Relaxed structures: P4mm PbTiO3(100) on Fm-3m PbTe(110)

6 cells of PbTiO3(100) on 3 of PbTe(110), with [001] along [1-1-2]; the film is strained by −3.5% and −3.6% in the plane and +2.9% along its normal. The learned potential PET-MAD placed the film on the substrate, for up to three pairs of terminations. DFT then relaxed up to 6 Å on each side of the interface, with the rest of the substrate held and the rest of the film rigid, and the same atoms of each slab alone.

The interface (90 O, 60 Pb, 30 Te and 30 Ti atoms), relaxed in r2SCAN+rVV10:
210
Lattice="4.6017 6.5078 0 -9.2034 6.5078 0 0 0 56" pbc="T T F"
Te -6.905 6.439 7.267
Te -2.303 6.439 7.267
Te 2.298 6.439 7.267
Pb -2.302 3.416 7.444
Pb 2.299 3.416 7.444
Pb -2.302 9.924 7.444
Pb -4.602 6.506 9.375
Pb 0 6.506 9.375
Pb 4.601 6.506 9.375
Te -0.003 3.228 9.498
Te -4.604 9.736 9.498
Te -0.003 9.736 9.498
Pb -2.301 3.254 11.909
Pb 2.301 3.254 11.909
Te -6.902 6.508 11.909
Te -2.301 6.508 11.909
Te 2.301 6.508 11.909
Pb -2.301 9.762 11.909
Pb 0 0 14.209
Te -4.602 3.254 14.209
Te 0 3.254 14.209
Pb -4.602 6.508 14.209
Pb 0 6.508 14.209
Te -4.602 9.762 14.209
Pb -2.301 3.254 16.51
Pb 2.301 3.254 16.51
Te -6.902 6.508 16.51
Te -2.301 6.508 16.51
Te 2.301 6.508 16.51
Pb -2.301 9.762 16.51
Pb 0 0 18.811
Te -4.602 3.254 18.811
Te 0 3.254 18.811
Pb -4.602 6.508 18.811
Pb 0 6.508 18.811
Te -4.602 9.762 18.811
Pb -2.301 3.254 21.112
Pb 2.301 3.254 21.112
Te -6.902 6.508 21.112
Te -2.301 6.508 21.112
Te 2.301 6.508 21.112
Pb -2.301 9.762 21.112
Pb 0 0 23.413
Te -4.602 3.254 23.413
Te 0 3.254 23.413
Pb -4.602 6.508 23.413
Pb 0 6.508 23.413
Te -4.602 9.762 23.413
Te -2.31 6.542 25.688
Pb -2.33 3.241 25.828
Pb 2.264 3.234 25.819
Pb -2.205 9.802 25.802
Te -6.969 6.533 25.917
Te 2.334 6.509 25.888
Te -0.07 3.247 27.938
Pb -0.083 6.408 27.867
Pb -4.545 6.473 27.93
Te -4.544 9.793 27.865
Te -4.55 3.315 27.953
Pb -4.651 12.867 28.136
O -5.086 5.914 30.459
O 0.309 6.986 30.456
O 3.334 4.849 30.637
O 1.109 1.569 30.676
O -2.403 6.443 30.685
O 3.003 7.508 30.657
O -3.208 11.87 30.72
Ti -0.611 2.475 30.766
O -2.045 3.745 30.776
O -2.757 9.157 30.787
Ti -4.446 10.044 30.763
Ti -3.704 4.614 30.88
Ti 1.711 5.776 30.927
Ti -6.736 6.794 30.915
Ti -1.356 7.885 30.907
O -5.462 8.57 30.911
O 0.669 4.301 30.968
O -0.116 9.661 31.096
Pb 2.031 2.998 32.58
Pb -1.026 5.101 32.637
O -0.502 2.575 32.725
O -3.586 4.925 32.744
Pb 4.376 6.216 32.657
Pb -4.057 7.376 32.665
O -4.343 10.288 32.742
Pb -1.831 10.553 32.689
O 1.829 5.977 32.76
O -6.609 6.862 32.751
O -1.248 7.9 32.759
Pb 1.317 8.483 32.777
O -1.999 3.761 34.711
O 0.653 4.272 34.743
O -5.461 8.588 34.748
O -2.747 9.188 34.715
O -0.097 9.686 34.701
Ti -4.457 10.072 34.749
O 1.097 1.608 34.751
Ti -0.596 2.471 34.751
Ti -3.681 4.671 34.78
O 3.379 4.869 34.76
Ti 1.691 5.732 34.801
O -5.052 5.954 34.797
O -2.407 6.417 34.825
Ti -6.748 6.813 34.803
O 0.334 7.052 34.788
O 2.976 7.513 34.794
Ti -1.381 7.878 34.797
O -3.18 11.854 34.793
O -0.461 2.646 36.756
Pb 1.98 2.953 36.759
O -3.529 4.815 36.756
Pb -1.088 5.122 36.759
O 1.84 5.9 36.756
Pb 4.28 6.207 36.759
O -6.597 6.985 36.756
Pb -4.156 7.291 36.759
O -1.228 8.069 36.756
Pb 1.213 8.376 36.759
O -4.296 10.239 36.756
Pb -1.855 10.545 36.759
O 1.094 1.606 38.76
Ti -0.617 2.484 38.763
O -1.974 3.775 38.76
O 0.69 4.232 38.762
Ti -3.685 4.654 38.763
O 3.395 4.859 38.76
Ti 1.684 5.738 38.763
O -5.042 5.944 38.76
O -2.378 6.402 38.762
Ti -6.753 6.823 38.763
O 0.327 7.029 38.76
O 2.991 7.486 38.762
Ti -1.384 7.908 38.763
O -5.446 8.571 38.762
O -2.741 9.198 38.76
O -0.077 9.656 38.762
Ti -4.452 10.077 38.763
O -3.145 11.825 38.762
O -0.461 2.646 40.766
Pb 1.98 2.953 40.769
O -3.529 4.815 40.766
Pb -1.088 5.122 40.769
O 1.84 5.9 40.766
Pb 4.28 6.207 40.769
O -6.597 6.985 40.766
Pb -4.156 7.291 40.769
O -1.228 8.069 40.766
Pb 1.213 8.376 40.769
O -4.296 10.239 40.766
Pb -1.855 10.545 40.769
O 1.094 1.606 42.77
Ti -0.617 2.484 42.773
O -1.974 3.775 42.77
O 0.69 4.232 42.772
Ti -3.685 4.654 42.773
O 3.395 4.859 42.77
Ti 1.684 5.738 42.773
O -5.042 5.944 42.77
O -2.378 6.402 42.772
Ti -6.753 6.823 42.773
O 0.327 7.029 42.77
O 2.991 7.486 42.772
Ti -1.384 7.908 42.773
O -5.446 8.571 42.772
O -2.741 9.198 42.77
O -0.077 9.656 42.772
Ti -4.452 10.077 42.773
O -3.145 11.825 42.772
Pb 1.982 2.92 44.741
Pb -1.086 5.089 44.741
Pb 4.283 6.174 44.741
Pb -4.154 7.258 44.741
Pb 1.215 8.343 44.741
Pb -1.853 10.512 44.741
O -0.46 2.658 44.759
O -3.528 4.827 44.759
O 1.841 5.912 44.759
O -6.596 6.996 44.759
O -1.227 8.081 44.759
O -4.295 10.25 44.759
O 1.121 1.649 46.784
Ti -0.615 2.461 46.816
O -1.947 3.818 46.784
O 0.67 4.249 46.805
Ti -3.683 4.63 46.816
O 3.422 4.903 46.784
Ti 1.686 5.715 46.816
O -5.015 5.988 46.784
O -2.397 6.418 46.805
Ti -6.751 6.8 46.816
O 0.354 7.072 46.784
O 2.971 7.503 46.805
Ti -1.382 7.884 46.816
O -5.465 8.588 46.805
O -2.714 9.242 46.784
O -0.097 9.672 46.805
Ti -4.45 10.053 46.816
O -3.164 11.841 46.805
O -0.451 2.682 48.711
Pb 1.903 2.783 48.724
O -3.519 4.851 48.711
Pb -1.165 4.952 48.724
O 1.85 5.935 48.711
Pb 4.204 6.036 48.724
O -6.586 7.02 48.711
Pb -4.233 7.121 48.724
O -1.218 8.105 48.711
Pb 1.136 8.206 48.724
O -4.286 10.274 48.711
Pb -1.932 10.375 48.724

The strained slab of P4mm PbTiO3(100) alone (90 O, 30 Pb and 30 Ti atoms), relaxed in r2SCAN+rVV10:
150
Lattice="4.6017 6.5078 0 -9.2034 6.5078 0 0 0 32" pbc="T T F"
O 1.056 1.573 6.971
O -2.012 3.742 6.966
O 3.374 4.849 6.964
O -5.079 5.911 6.963
O 0.305 7.018 6.963
O -2.762 9.187 6.962
Ti -0.581 2.514 7.229
O 0.658 4.262 7.152
Ti -3.649 4.683 7.229
Ti 1.69 5.724 7.219
O -2.409 6.432 7.154
Ti -6.714 6.851 7.229
O 2.971 7.534 7.199
Ti -1.378 7.893 7.219
O -5.478 8.601 7.153
O -0.096 9.704 7.2
Ti -4.445 10.062 7.219
O -3.163 11.873 7.2
Pb 4.367 6.259 8.873
Pb 1.298 8.427 8.877
Pb -1.77 10.596 8.878
Pb 2.062 3.003 9.03
Pb -1.005 5.173 9.034
Pb -4.072 7.343 9.036
O -0.484 2.65 9.082
O -3.552 4.819 9.082
O 1.789 5.864 9.068
O -6.616 6.986 9.082
O -1.277 8.033 9.069
O -4.344 10.201 9.069
O 1.09 1.621 11.084
Ti -0.618 2.47 11.123
O -1.978 3.79 11.085
O 0.667 4.269 11.094
Ti -3.686 4.639 11.123
O 3.382 4.862 11.09
Ti 1.697 5.744 11.117
O -5.045 5.96 11.085
O -2.4 6.438 11.094
Ti -6.754 6.809 11.123
O 0.314 7.031 11.089
O 2.962 7.516 11.107
Ti -1.371 7.913 11.118
O -5.468 8.608 11.094
O -2.754 9.2 11.089
O -0.106 9.685 11.107
Ti -4.439 10.083 11.118
O -3.173 11.854 11.107
O -0.462 2.652 13.085
Pb 1.979 2.958 13.088
O -3.53 4.821 13.085
Pb -1.089 5.128 13.088
O 1.839 5.905 13.085
Pb 4.28 6.212 13.088
O -6.597 6.99 13.085
Pb -4.157 7.297 13.088
O -1.229 8.075 13.085
Pb 1.212 8.382 13.088
O -4.297 10.244 13.085
Pb -1.856 10.551 13.088
O 1.094 1.611 15.088
Ti -0.618 2.49 15.091
O -1.974 3.78 15.088
O 0.689 4.238 15.091
Ti -3.685 4.659 15.091
O 3.394 4.865 15.088
Ti 1.683 5.744 15.091
O -5.042 5.95 15.088
O -2.379 6.407 15.091
Ti -6.753 6.829 15.091
O 0.327 7.034 15.088
O 2.99 7.492 15.091
Ti -1.385 7.913 15.091
O -5.447 8.577 15.091
O -2.741 9.204 15.088
O -0.078 9.661 15.091
Ti -4.452 10.082 15.091
O -3.146 11.83 15.091
O -0.462 2.652 17.095
Pb 1.979 2.958 17.098
O -3.53 4.821 17.095
Pb -1.089 5.128 17.098
O 1.839 5.905 17.095
Pb 4.28 6.212 17.098
O -6.597 6.99 17.095
Pb -4.157 7.297 17.098
O -1.229 8.075 17.095
Pb 1.212 8.382 17.098
O -4.297 10.244 17.095
Pb -1.856 10.551 17.098
O 1.094 1.611 19.099
Ti -0.618 2.49 19.102
O -1.974 3.78 19.099
O 0.689 4.238 19.101
Ti -3.685 4.659 19.102
O 3.394 4.865 19.099
Ti 1.683 5.744 19.102
O -5.042 5.95 19.099
O -2.379 6.407 19.101
Ti -6.753 6.829 19.102
O 0.327 7.034 19.099
O 2.99 7.492 19.101
Ti -1.385 7.913 19.102
O -5.447 8.577 19.101
O -2.741 9.204 19.099
O -0.078 9.661 19.101
Ti -4.452 10.082 19.102
O -3.146 11.83 19.101
O -0.461 2.663 21.087
Pb 1.981 2.925 21.07
O -3.529 4.833 21.087
Pb -1.086 5.095 21.07
O 1.84 5.917 21.087
Pb 4.282 6.179 21.07
O -6.596 7.002 21.087
Pb -4.154 7.264 21.07
O -1.228 8.087 21.087
Pb 1.214 8.349 21.07
O -4.295 10.256 21.087
Pb -1.853 10.518 21.07
O 1.12 1.655 23.113
Ti -0.616 2.467 23.145
O -1.947 3.824 23.113
O 0.67 4.255 23.134
Ti -3.683 4.636 23.145
O 3.421 4.909 23.113
Ti 1.685 5.72 23.145
O -5.015 5.993 23.113
O -2.398 6.424 23.134
Ti -6.751 6.805 23.145
O 0.353 7.078 23.113
O 2.971 7.508 23.134
Ti -1.383 7.89 23.145
O -5.466 8.593 23.134
O -2.714 9.247 23.113
O -0.097 9.678 23.134
Ti -4.45 10.059 23.145
O -3.165 11.847 23.134
O -0.451 2.687 25.04
O -3.519 4.856 25.04
O 1.849 5.941 25.04
O -6.587 7.026 25.04
O -1.218 8.11 25.04
O -4.286 10.28 25.04
Pb 1.902 2.788 25.052
Pb -1.166 4.957 25.052
Pb 4.203 6.042 25.052
Pb -4.233 7.127 25.052
Pb 1.135 8.211 25.052
Pb -1.932 10.381 25.052

The interface (90 O, 60 Pb, 30 Te and 30 Ti atoms), relaxed in r2SCAN+rVV10:
210
Lattice="4.6017 6.5078 0 -9.2034 6.5078 0 0 0 56" pbc="T T F"
Te -6.905 6.439 6.988
Te -2.303 6.439 6.988
Te 2.298 6.439 6.988
Pb -2.302 3.416 7.165
Pb 2.299 3.416 7.165
Pb -2.302 9.924 7.165
Pb -4.602 6.506 9.095
Pb 0 6.506 9.095
Pb 4.601 6.506 9.095
Te -0.003 3.228 9.218
Te -4.604 9.736 9.218
Te -0.003 9.736 9.218
Pb -2.301 3.254 11.629
Pb 2.301 3.254 11.629
Te -6.902 6.508 11.629
Te -2.301 6.508 11.629
Te 2.301 6.508 11.629
Pb -2.301 9.762 11.629
Pb 0 0 13.93
Te -4.602 3.254 13.93
Te 0 3.254 13.93
Pb -4.602 6.508 13.93
Pb 0 6.508 13.93
Te -4.602 9.762 13.93
Pb -2.301 3.254 16.23
Pb 2.301 3.254 16.23
Te -6.902 6.508 16.23
Te -2.301 6.508 16.23
Te 2.301 6.508 16.23
Pb -2.301 9.762 16.23
Pb 0 0 18.531
Te -4.602 3.254 18.531
Te 0 3.254 18.531
Pb -4.602 6.508 18.531
Pb 0 6.508 18.531
Te -4.602 9.762 18.531
Pb -2.301 3.254 20.832
Pb 2.301 3.254 20.832
Te -6.902 6.508 20.832
Te -2.301 6.508 20.832
Te 2.301 6.508 20.832
Pb -2.301 9.762 20.832
Pb 0 0 23.133
Te -4.602 3.254 23.133
Te 0 3.254 23.133
Pb -4.602 6.508 23.133
Pb 0 6.508 23.133
Te -4.602 9.762 23.133
Pb -2.36 3.219 25.519
Pb -6.88 9.771 25.544
Te -6.893 6.518 25.55
Te -2.268 6.501 25.612
Pb -2.317 9.712 25.597
Te 2.298 6.512 25.677
Te -0.032 3.235 27.583
Pb -4.59 6.299 27.608
Te -4.59 3.259 27.656
Te -4.607 9.764 27.67
Pb -4.539 12.878 27.681
Pb 0.01 6.246 27.936
Pb -3.458 10.59 30.72
Pb 0.426 3.091 30.828
Pb -2.695 5.119 30.792
O 0.278 6.187 30.758
O -8.18 7.284 30.843
O -1.968 2.912 30.878
O -5.059 5.093 30.863
Pb 2.694 6.294 30.899
Pb -5.781 7.42 30.9
O -2.779 8.371 30.862
Pb -0.392 8.571 30.892
O -5.802 10.51 30.889
O 1.801 5.061 32.747
Ti 0.126 5.968 32.742
O 1.468 7.712 32.74
O -0.384 1.965 32.841
Ti -2.126 2.712 32.771
O -3.477 4.08 32.77
O -0.935 4.544 32.755
Ti -5.224 4.886 32.761
O -6.656 6.132 32.782
O -4.046 6.743 32.77
Ti -8.31 7.059 32.758
O -1.226 7.292 32.792
Ti -2.926 8.154 32.761
O -6.896 8.755 32.767
O -4.192 9.588 32.808
O -1.574 9.877 32.792
Ti -5.96 10.303 32.773
O -4.865 12.197 32.777
O -2.022 2.925 34.816
Pb 0.491 3.165 34.84
O -5.083 5.079 34.813
Pb -2.582 5.33 34.821
O 0.274 6.156 34.795
Pb 2.78 6.413 34.825
O -8.156 7.254 34.818
Pb -5.656 7.497 34.827
O -2.783 8.345 34.819
Pb -0.296 8.58 34.826
O -5.857 10.51 34.815
Pb -3.334 10.762 34.832
O -0.459 1.868 36.8
Ti -2.128 2.717 36.803
O -3.527 4.037 36.8
O -0.915 4.532 36.802
Ti -5.196 4.886 36.803
O 1.842 5.122 36.8
Ti 0.173 5.971 36.803
O -6.594 6.207 36.8
O -3.983 6.701 36.802
Ti -8.263 7.056 36.803
O -1.226 7.291 36.8
O 1.386 7.786 36.802
Ti -2.895 8.14 36.803
O -7.051 8.87 36.802
O -4.294 9.46 36.8
O -1.682 9.955 36.802
Ti -5.962 10.309 36.803
O -4.75 12.124 36.802
O -2.027 2.918 38.806
Pb 0.516 3.152 38.809
O -5.095 5.087 38.806
Pb -2.552 5.321 38.809
O 0.274 6.172 38.806
Pb 2.817 6.406 38.809
O -8.163 7.256 38.806
Pb -5.62 7.491 38.809
O -2.794 8.341 38.806
Pb -0.251 8.575 38.809
O -5.862 10.51 38.806
Pb -3.319 10.745 38.809
O -0.459 1.868 40.81
Ti -2.128 2.717 40.813
O -3.527 4.037 40.81
O -0.915 4.532 40.812
Ti -5.196 4.886 40.813
O 1.842 5.122 40.81
Ti 0.173 5.971 40.813
O -6.594 6.207 40.81
O -3.983 6.701 40.812
Ti -8.263 7.056 40.813
O -1.226 7.291 40.81
O 1.386 7.786 40.812
Ti -2.895 8.14 40.813
O -7.051 8.87 40.812
O -4.294 9.46 40.81
O -1.682 9.955 40.812
Ti -5.962 10.309 40.813
O -4.75 12.124 40.812
O -2.027 2.918 42.816
Pb 0.516 3.152 42.819
O -5.095 5.087 42.816
Pb -2.552 5.321 42.819
O 0.274 6.172 42.816
Pb 2.817 6.406 42.819
O -8.163 7.256 42.816
Pb -5.62 7.491 42.819
O -2.794 8.341 42.816
Pb -0.251 8.575 42.819
O -5.862 10.51 42.816
Pb -3.319 10.745 42.819
O -0.453 1.867 44.807
Ti -2.136 2.717 44.778
O -3.521 4.037 44.807
O -0.886 4.524 44.797
Ti -5.204 4.886 44.778
O 1.847 5.121 44.807
Ti 0.165 5.971 44.778
O -6.589 6.206 44.807
O -3.954 6.693 44.797
Ti -8.272 7.056 44.778
O -1.22 7.291 44.807
O 1.415 7.778 44.797
Ti -2.903 8.14 44.778
O -7.021 8.862 44.797
O -4.288 9.46 44.807
O -1.653 9.947 44.797
Ti -5.971 10.309 44.778
O -4.721 12.116 44.797
O -2.037 2.884 46.817
O -5.105 5.053 46.817
O 0.264 6.138 46.817
O -8.173 7.223 46.817
O -2.804 8.307 46.817
O -5.872 10.476 46.817
Pb 0.529 3.222 46.93
Pb -2.539 5.392 46.93
Pb 2.83 6.476 46.93
Pb -5.607 7.561 46.93
Pb -0.238 8.646 46.93
Pb -3.306 10.815 46.93
Ti -2.132 2.727 48.669
O -0.884 4.519 48.721
Ti -5.2 4.896 48.669
Ti 0.168 5.981 48.669
O -3.952 6.688 48.721
Ti -8.268 7.066 48.669
O 1.417 7.773 48.721
Ti -2.899 8.15 48.669
O -7.02 8.857 48.721
O -1.651 9.942 48.721
Ti -5.967 10.319 48.669
O -4.719 12.111 48.721
O -0.483 1.828 48.938
O -3.55 3.998 48.938
O 1.818 5.082 48.938
O -6.618 6.167 48.938
O -1.249 7.252 48.938
O -4.317 9.421 48.938

The strained slab of P4mm PbTiO3(100) alone (90 O, 30 Pb and 30 Ti atoms), relaxed in r2SCAN+rVV10:
150
Lattice="4.6017 6.5078 0 -9.2034 6.5078 0 0 0 32" pbc="T T F"
Pb 0.381 3.027 6.942
Pb -3.438 10.61 6.943
O -1.977 2.909 6.972
O -5.043 5.082 6.977
Pb -2.67 5.176 6.959
O 0.3 6.183 6.977
Pb 2.689 6.267 6.971
O -8.148 7.276 6.974
Pb -5.755 7.358 6.971
O -2.769 8.349 6.972
Pb -0.394 8.447 6.96
O -5.798 10.496 6.973
O -0.364 1.969 8.909
Ti -2.127 2.708 8.876
O -3.475 4.058 8.901
O -0.92 4.529 8.873
Ti -5.206 4.867 8.867
O 1.84 5.071 8.887
Ti 0.156 5.956 8.868
O -6.606 6.162 8.888
O -3.989 6.705 8.877
Ti -8.282 7.052 8.868
O -1.187 7.321 8.901
O 1.473 7.724 8.877
Ti -2.906 8.14 8.875
O -6.921 8.776 8.873
O -4.194 9.558 8.909
O -1.601 9.891 8.873
Ti -5.962 10.292 8.867
O -4.799 12.157 8.874
O -1.998 2.91 10.927
O -5.072 5.074 10.927
Pb -2.569 5.315 10.945
O 0.293 6.161 10.927
Pb 2.798 6.396 10.94
O -8.145 7.251 10.927
Pb -5.641 7.482 10.94
O -2.771 8.338 10.928
Pb -0.271 8.571 10.945
O -5.833 10.498 10.927
Pb 0.504 3.155 10.954
Pb -3.331 10.748 10.953
O -0.444 1.859 12.912
Ti -2.113 2.708 12.915
O -3.511 4.028 12.912
O -0.9 4.522 12.915
Ti -5.18 4.877 12.915
O 1.857 5.113 12.912
Ti 0.188 5.962 12.915
O -6.579 6.197 12.912
O -3.968 6.692 12.915
Ti -8.248 7.046 12.915
O -1.211 7.282 12.912
O 1.401 7.776 12.915
Ti -2.88 8.131 12.915
O -7.036 8.861 12.915
O -4.278 9.451 12.912
O -1.667 9.946 12.915
Ti -5.947 10.3 12.915
O -4.735 12.115 12.915
O -2.012 2.909 14.919
Pb 0.531 3.143 14.922
O -5.08 5.078 14.919
Pb -2.536 5.312 14.922
O 0.289 6.162 14.919
Pb 2.832 6.397 14.922
O -8.148 7.247 14.919
Pb -5.604 7.481 14.922
O -2.779 8.332 14.919
Pb -0.236 8.566 14.922
O -5.847 10.501 14.919
Pb -3.303 10.735 14.922
O -0.444 1.859 16.923
Ti -2.113 2.708 16.926
O -3.511 4.028 16.923
O -0.9 4.522 16.925
Ti -5.18 4.877 16.926
O 1.857 5.113 16.923
Ti 0.188 5.962 16.926
O -6.579 6.197 16.923
O -3.968 6.692 16.925
Ti -8.248 7.046 16.926
O -1.211 7.282 16.923
O 1.401 7.776 16.925
Ti -2.88 8.131 16.926
O -7.036 8.861 16.925
O -4.278 9.451 16.923
O -1.667 9.946 16.925
Ti -5.947 10.3 16.926
O -4.735 12.115 16.925
O -2.012 2.909 18.929
Pb 0.531 3.143 18.932
O -5.08 5.078 18.929
Pb -2.536 5.312 18.932
O 0.289 6.162 18.929
Pb 2.832 6.397 18.932
O -8.148 7.247 18.929
Pb -5.604 7.481 18.932
O -2.779 8.332 18.929
Pb -0.236 8.566 18.932
O -5.847 10.501 18.929
Pb -3.303 10.735 18.932
O -0.438 1.858 20.92
Ti -2.121 2.708 20.89
O -3.506 4.027 20.92
O -0.871 4.515 20.91
Ti -5.189 4.877 20.89
O 1.863 5.112 20.92
Ti 0.18 5.962 20.89
O -6.574 6.197 20.92
O -3.938 6.684 20.91
Ti -8.257 7.046 20.89
O -1.205 7.281 20.92
O 1.43 7.768 20.91
Ti -2.888 8.131 20.89
O -7.006 8.853 20.91
O -4.273 9.451 20.92
O -1.638 9.938 20.91
Ti -5.956 10.3 20.89
O -4.705 12.107 20.91
O -2.022 2.875 22.929
O -5.09 5.044 22.929
O 0.279 6.129 22.929
O -8.157 7.213 22.929
O -2.789 8.298 22.929
O -5.857 10.467 22.929
Pb 0.544 3.213 23.043
Pb -2.524 5.382 23.043
Pb 2.845 6.467 23.043
Pb -5.592 7.551 23.043
Pb -0.223 8.636 23.043
Pb -3.291 10.805 23.043
Ti -2.117 2.718 24.782
O -0.869 4.509 24.834
Ti -5.185 4.887 24.782
Ti 0.184 5.972 24.782
O -3.937 6.679 24.834
Ti -8.253 7.056 24.782
O 1.432 7.763 24.834
Ti -2.884 8.141 24.782
O -7.004 8.848 24.834
O -1.636 9.933 24.834
Ti -5.952 10.31 24.782
O -4.703 12.102 24.834
O -0.467 1.819 25.051
O -3.535 3.988 25.051
O 1.834 5.073 25.051
O -6.603 6.158 25.051
O -1.234 7.242 25.051
O -4.302 9.412 25.051
